Relaxed structures from a DFT study of WOBr2 adsorbed on W(110)

They can include metastable forms and reference structures, such as a clean host or a free molecule. Learned potentials proposed many of the starting structures, and made any amorphous part.

A slab (Br2OW65), relaxed in rev-vdW-DF2 with the first 32 atoms held:
68
Lattice="10.9878 0 0 -3.6626 10.3594 0 0 0 25" pbc="T T F"
W 0 0 6
W 2.747 0 6
W 5.494 0 6
W 8.241 0 6
W -0.916 2.59 6
W 1.831 2.59 6
W 4.578 2.59 6
W 7.325 2.59 6
W -1.831 5.18 6
W 0.916 5.18 6
W 3.663 5.18 6
W 6.41 5.18 6
W -2.747 7.769 6
W 0 7.769 6
W 2.747 7.769 6
W 5.494 7.769 6
W 0.916 1.295 8.243
W 3.663 1.295 8.243
W 6.41 1.295 8.243
W 9.156 1.295 8.243
W 0 3.885 8.243
W 2.747 3.885 8.243
W 5.494 3.885 8.243
W 8.241 3.885 8.243
W -0.916 6.475 8.243
W 1.831 6.475 8.243
W 4.578 6.475 8.243
W 7.325 6.475 8.243
W -1.831 9.064 8.243
W 0.916 9.064 8.243
W 3.663 9.064 8.243
W 6.41 9.064 8.243
W 5.497 0.001 10.501
W 8.257 0.006 10.477
W 1.813 2.602 10.501
W 4.567 2.593 10.482
W 7.317 2.587 10.491
W 10.068 2.571 10.468
W 0.899 5.185 10.498
W 3.653 5.184 10.5
W 6.405 5.183 10.481
W 9.162 5.159 10.486
W -2.734 7.762 10.487
W 0.021 7.783 10.495
W 2.766 7.789 10.472
W 5.498 7.77 10.488
W -3.653 10.35 10.484
W -0.912 10.358 10.483
W 0.922 1.26 12.639
W 6.407 1.313 12.641
W 9.156 1.275 12.629
W 8.232 3.877 12.631
W 3.663 1.318 12.653
W 2.766 3.912 12.677
W 5.483 3.886 12.657
W -0.943 6.449 12.724
W 4.639 6.444 12.661
W 1.862 6.473 12.716
W 7.324 6.471 12.664
W 6.41 9.045 12.654
W -1.833 9.054 12.665
W 0.86 9.13 12.68
W 3.708 9.051 12.665
W -0.021 3.824 12.774
O 0.124 3.937 14.806
W 0.437 5.724 14.797
Br 2.287 8.436 14.805
Br -0.27 6.995 16.753

A slab (Br2OW65), relaxed in rev-vdW-DF2 with the first 32 atoms held:
68
Lattice="10.9878 0 0 -3.6626 10.3594 0 0 0 25" pbc="T T F"
W 0 0 6
W 2.747 0 6
W 5.494 0 6
W 8.241 0 6
W -0.916 2.59 6
W 1.831 2.59 6
W 4.578 2.59 6
W 7.325 2.59 6
W -1.831 5.18 6
W 0.916 5.18 6
W 3.663 5.18 6
W 6.41 5.18 6
W -2.747 7.769 6
W 0 7.769 6
W 2.747 7.769 6
W 5.494 7.769 6
W 0.916 1.295 8.243
W 3.663 1.295 8.243
W 6.41 1.295 8.243
W 9.156 1.295 8.243
W 0 3.885 8.243
W 2.747 3.885 8.243
W 5.494 3.885 8.243
W 8.241 3.885 8.243
W -0.916 6.475 8.243
W 1.831 6.475 8.243
W 4.578 6.475 8.243
W 7.325 6.475 8.243
W -1.831 9.064 8.243
W 0.916 9.064 8.243
W 3.663 9.064 8.243
W 6.41 9.064 8.243
W 7.303 2.572 10.449
W 0.001 0.002 10.488
W 2.74 0.005 10.496
W 5.492 0 10.495
W -0.905 2.587 10.484
W 1.824 2.601 10.501
W 4.566 2.597 10.487
W 0.908 5.186 10.502
W 3.664 5.176 10.497
W 6.41 5.172 10.503
W 9.154 5.18 10.486
W -2.746 7.766 10.494
W 0.009 7.788 10.459
W 2.747 7.77 10.485
W 5.5 7.765 10.494
W 4.586 10.357 10.489
W 6.405 1.289 12.62
W 8.302 3.784 12.618
W 4.514 6.534 12.643
W -1.834 9.078 12.645
W 0.898 9.063 12.636
W 0.919 1.308 12.658
W 3.671 1.321 12.659
W 9.167 1.275 12.656
W 2.785 3.901 12.661
W 5.513 3.921 12.725
W -0.931 6.469 12.684
W 1.818 6.487 12.655
W 3.655 9.073 12.669
W 6.402 9.074 12.661
W 0.037 3.88 12.782
W 7.265 6.55 12.788
O 7.035 4.738 13.989
W 9.02 5.135 14.622
Br 7.6 7.147 15.521
Br 0.055 4.08 15.566

A slab (Br2OW65), relaxed in rev-vdW-DF2 with the first 32 atoms held:
68
Lattice="10.9878 0 0 -3.6626 10.3594 0 0 0 25" pbc="T T F"
W 0 0 6
W 2.747 0 6
W 5.494 0 6
W 8.241 0 6
W -0.916 2.59 6
W 1.831 2.59 6
W 4.578 2.59 6
W 7.325 2.59 6
W -1.831 5.18 6
W 0.916 5.18 6
W 3.663 5.18 6
W 6.41 5.18 6
W -2.747 7.769 6
W 0 7.769 6
W 2.747 7.769 6
W 5.494 7.769 6
W 0.916 1.295 8.243
W 3.663 1.295 8.243
W 6.41 1.295 8.243
W 9.156 1.295 8.243
W 0 3.885 8.243
W 2.747 3.885 8.243
W 5.494 3.885 8.243
W 8.241 3.885 8.243
W -0.916 6.475 8.243
W 1.831 6.475 8.243
W 4.578 6.475 8.243
W 7.325 6.475 8.243
W -1.831 9.064 8.243
W 0.916 9.064 8.243
W 3.663 9.064 8.243
W 6.41 9.064 8.243
W 1.814 10.329 10.443
W 2.739 0 10.489
W 8.231 0.004 10.499
W 10.976 0.009 10.495
W 1.835 2.59 10.482
W 4.586 2.581 10.487
W 7.328 2.602 10.495
W 10.067 2.588 10.508
W -1.821 5.193 10.472
W 0.921 5.173 10.493
W 3.678 5.171 10.493
W 6.418 5.179 10.489
W -0.004 7.764 10.495
W 2.754 7.759 10.49
W 5.493 7.773 10.492
W 8.235 7.774 10.494
W 3.635 1.279 12.645
W 0.05 3.906 12.64
W 2.75 3.877 12.647
W -0.911 6.483 12.645
W 4.588 6.486 12.649
W 7.335 6.488 12.645
W 0.92 9.058 12.632
W 6.358 1.244 12.657
W 0.924 1.297 12.655
W 8.229 3.945 12.675
W 1.838 6.473 12.655
W 3.671 9.047 12.659
W -1.834 9.065 12.664
W 6.406 9.097 12.662
W 9.188 1.3 12.764
W 5.502 3.882 12.773
O 8.898 2.637 14.361
W 7.049 2.44 14.726
Br 5.145 4.026 15.399
Br 6.708 1.084 16.745

A slab (Br2OW65), relaxed in rev-vdW-DF2 with the first 32 atoms held:
68
Lattice="10.9878 0 0 -3.6626 10.3594 0 0 0 25" pbc="T T F"
W 0 0 6
W 2.747 0 6
W 5.494 0 6
W 8.241 0 6
W -0.916 2.59 6
W 1.831 2.59 6
W 4.578 2.59 6
W 7.325 2.59 6
W -1.831 5.18 6
W 0.916 5.18 6
W 3.663 5.18 6
W 6.41 5.18 6
W -2.747 7.769 6
W 0 7.769 6
W 2.747 7.769 6
W 5.494 7.769 6
W 0.916 1.295 8.243
W 3.663 1.295 8.243
W 6.41 1.295 8.243
W 9.156 1.295 8.243
W 0 3.885 8.243
W 2.747 3.885 8.243
W 5.494 3.885 8.243
W 8.241 3.885 8.243
W -0.916 6.475 8.243
W 1.831 6.475 8.243
W 4.578 6.475 8.243
W 7.325 6.475 8.243
W -1.831 9.064 8.243
W 0.916 9.064 8.243
W 3.663 9.064 8.243
W 6.41 9.064 8.243
W 2.745 0.002 10.495
W 5.493 0.001 10.49
W 8.247 0 10.496
W 10.975 0.001 10.494
W 1.821 2.591 10.492
W 4.562 2.578 10.465
W 7.314 2.592 10.498
W 10.061 2.593 10.498
W -1.823 5.174 10.481
W 0.916 5.176 10.489
W 3.662 5.175 10.489
W 6.415 5.173 10.484
W -2.738 7.798 10.457
W 0.003 7.765 10.49
W 2.748 7.769 10.488
W 5.497 7.77 10.509
W 3.657 1.318 12.637
W 7.443 6.467 12.605
W -1.828 9.07 12.63
W 3.592 9.1 12.649
W 9.151 1.249 12.657
W 0.893 1.277 12.655
W 6.394 1.302 12.653
W 0.004 3.884 12.654
W 2.734 3.9 12.655
W 5.494 3.919 12.709
W -0.881 6.475 12.65
W 1.853 6.488 12.661
W 4.523 6.523 12.721
W 6.374 9.031 12.738
W 0.904 9.072 12.67
W 8.258 3.856 12.771
O 6.039 7.216 14.032
W 6.467 5.279 14.651
Br 8.262 3.752 15.477
Br 5.067 5.546 16.669

A slab (Br2OW65), relaxed in rev-vdW-DF2 with the first 32 atoms held:
68
Lattice="10.9878 0 0 -3.6626 10.3594 0 0 0 25" pbc="T T F"
W 0 0 6
W 2.747 0 6
W 5.494 0 6
W 8.241 0 6
W -0.916 2.59 6
W 1.831 2.59 6
W 4.578 2.59 6
W 7.325 2.59 6
W -1.831 5.18 6
W 0.916 5.18 6
W 3.663 5.18 6
W 6.41 5.18 6
W -2.747 7.769 6
W 0 7.769 6
W 2.747 7.769 6
W 5.494 7.769 6
W 0.916 1.295 8.243
W 3.663 1.295 8.243
W 6.41 1.295 8.243
W 9.156 1.295 8.243
W 0 3.885 8.243
W 2.747 3.885 8.243
W 5.494 3.885 8.243
W 8.241 3.885 8.243
W -0.916 6.475 8.243
W 1.831 6.475 8.243
W 4.578 6.475 8.243
W 7.325 6.475 8.243
W -1.831 9.064 8.243
W 0.916 9.064 8.243
W 3.663 9.064 8.243
W 6.41 9.064 8.243
W 2.752 0.002 10.483
W 5.493 0.006 10.495
W 1.837 2.618 10.494
W 4.573 2.591 10.514
W 7.343 2.581 10.51
W 10.073 2.582 10.484
W 0.941 5.206 10.452
W 3.675 5.176 10.5
W 6.414 5.17 10.489
W 9.152 5.168 10.495
W -0.004 7.778 10.48
W 2.74 7.774 10.485
W 5.482 7.761 10.508
W 8.237 7.764 10.484
W 4.574 10.349 10.492
W 7.294 10.321 10.454
W 0.954 1.185 12.601
W 1.826 6.483 12.625
W 4.575 6.451 12.642
W 3.706 1.261 12.736
W 6.388 1.327 12.657
W 5.521 3.878 12.659
W 8.216 3.909 12.726
W -0.017 3.995 12.653
W -0.928 6.53 12.652
W 7.324 6.45 12.662
W -1.814 9.024 12.673
W 6.464 9.018 12.663
W 0.924 9.09 12.66
W 3.65 9.099 12.681
W 9.183 1.323 12.753
W 2.658 3.883 12.773
O 9.598 2.998 14.099
W 0.63 2.588 14.553
Br 5.16 9.844 14.832
Br 3.138 2.656 15.18
